Relaxed surfaces of PtGa (P63/mmc)

Miller indices refer to the conventional cell with roughly a = 3.8 Å, c = 5.4 Å. A slab's termination, or an adsorbate's site, needn't be the most stable one. Unless it was free, the lattice is the bulk crystal's, which may come from another functional.

A (10-10) slab with OH added as an adsorbate (12 Ga, 1 H, 1 O and 12 Pt atoms), relaxed in RPBE with the first 14 atoms held:
26
Lattice="3.8508 5.5504 0 -3.8508 5.5504 0 0 0 23.113" pbc="T T F"
Ga 0 4.163 6.188
Ga 0 9.713 6.188
Pt -1.925 5.576 7.002
Pt 1.925 5.576 7.002
Pt -1.925 8.3 7.002
Pt 1.925 8.3 7.002
Ga 0 1.388 8.077
Ga 0 6.938 8.077
Ga -1.925 4.163 9.176
Ga 1.925 4.163 9.176
Pt 0 0 10.306
Pt 0 2.775 10.306
Pt 0 5.55 10.306
Pt 0 8.326 10.306
Ga -1.908 6.937 11.408
Ga 1.908 6.938 11.415
Ga 0 4.056 12.561
Ga 0.001 9.821 12.559
Pt -1.814 5.547 13.563
Pt 1.814 5.547 13.573
Pt -1.81 8.329 13.562
Pt 1.812 8.328 13.573
Ga 0.004 1.39 14.244
Ga -0.009 6.938 14.84
O -0.145 6.926 16.664
H 0.718 6.906 17.11

A (10-10) slab (12 Ga and 12 Pt atoms), relaxed in RPBE with the first 14 atoms held:
24
Lattice="3.8508 5.5504 0 -3.8508 5.5504 0 0 0 23.113" pbc="T T F"
Ga 0 4.163 6.188
Ga 0 9.713 6.188
Pt -1.925 5.576 7.002
Pt 1.925 5.576 7.002
Pt -1.925 8.3 7.002
Pt 1.925 8.3 7.002
Ga 0 1.388 8.077
Ga 0 6.938 8.077
Ga -1.925 4.163 9.176
Ga 1.925 4.163 9.176
Pt 0 0 10.306
Pt 0 2.775 10.306
Pt 0 5.55 10.306
Pt 0 8.326 10.306
Ga -1.925 6.938 11.447
Ga 1.925 6.938 11.447
Ga 0 4.162 12.539
Ga 0 9.714 12.539
Pt -1.927 2.798 13.612
Pt 1.926 2.798 13.612
Pt -1.924 5.527 13.612
Pt 1.924 5.527 13.613
Ga 0 1.388 14.433
Ga 0 6.938 14.44
